Relaxed crystal structures

RbNiO2 (Cmce), relaxed in r2SCAN:
{"group": "Cmce", "cell": {"a": 5.807, "b": 11.821, "c": 7.907}, "sites": [["Rb", "8f", 0, 0.1692, 0.0719], ["Ni", "8f", 0, 0.0534, 0.6434], ["O", "8e", 0.25, 0.3911, 0.25], ["O", "8f", 0, 0.0991, 0.4163]]}

CsNiO2 (C2/c), relaxed in r2SCAN:
{"group": "C2/c", "cell": {"a": 6.522, "b": 10.694, "c": 4.935, "beta": 110.27}, "sites": [["Cs", "4e", 0, 0.3467, 0.25], ["Ni", "4e", 0, 0.9947, 0.25], ["O", "8f", 0.1626, 0.0886, 0.0811]]}

FrNiO2 (Cmce), relaxed in r2SCAN:
{"group": "Cmce", "cell": {"a": 5.997, "b": 12.589, "c": 8.359}, "sites": [["Fr", "8f", 0, 0.1626, 0.5739], ["Ni", "8f", 0, 0.0464, 0.1441], ["O", "8f", 0, 0.0954, 0.9327], ["O", "8e", 0.25, 0.0849, 0.25]]}

Cs5LuNi4O10 (I-4), relaxed in r2SCAN:
{"group": "I-4", "cell": {"a": 13.368, "c": 8.401}, "sites": [["Lu", "2a", 0, 0, 0], ["Lu", "2d", 0, 0.5, 0.75], ["Cs", "2b", 0, 0, 0.5], ["Cs", "2c", 0, 0.5, 0.25], ["Cs", "8g", 0.4116, 0.7877, 0.5264], ["Cs", "8g", 0.0996, 0.2189, 0.7297], ["Ni", "8g", 0.394, 0.7934, -0.0218], ["Ni", "8g", 0.1061, 0.2015, 0.2674], ["O", "8g", 0.0894, 0.0919, 0.1373], ["O", "8g", 0.4575, 0.8813, 0.1116], ["O", "8g", 0.3128, 0.7077, 0.0892], ["O", "8g", 0.4842, 0.7176, 0.8665], ["O", "8g", 0.3173, 0.8683, 0.8429]]}

KNiO2 (P-1), relaxed in r2SCAN:
{"group": "P-1", "cell": {"a": 6.186, "b": 7.192, "c": 8.274, "alpha": 77.3, "beta": 89.02, "gamma": 79.94}, "sites": [["K", "2i", 0.0247, 0.4494, 0.2646], ["K", "2i", 0.1555, 0.1127, 0.6213], ["K", "2i", 0.1742, 0.131, 0.0189], ["Ni", "2i", 0.3992, 0.6726, 0.0506], ["Ni", "2i", 0.4006, 0.6743, 0.3841], ["Ni", "2i", 0.4117, 0.6755, 0.717], ["O", "2i", 0.2073, 0.7673, 0.2012], ["O", "2i", 0.2205, 0.7768, 0.8649], ["O", "2i", 0.2213, 0.7693, 0.5374], ["O", "2i", 0.388, 0.3848, 0.1039], ["O", "2i", 0.3872, 0.3847, 0.4438], ["O", "2i", 0.3945, 0.383, 0.7748]]}
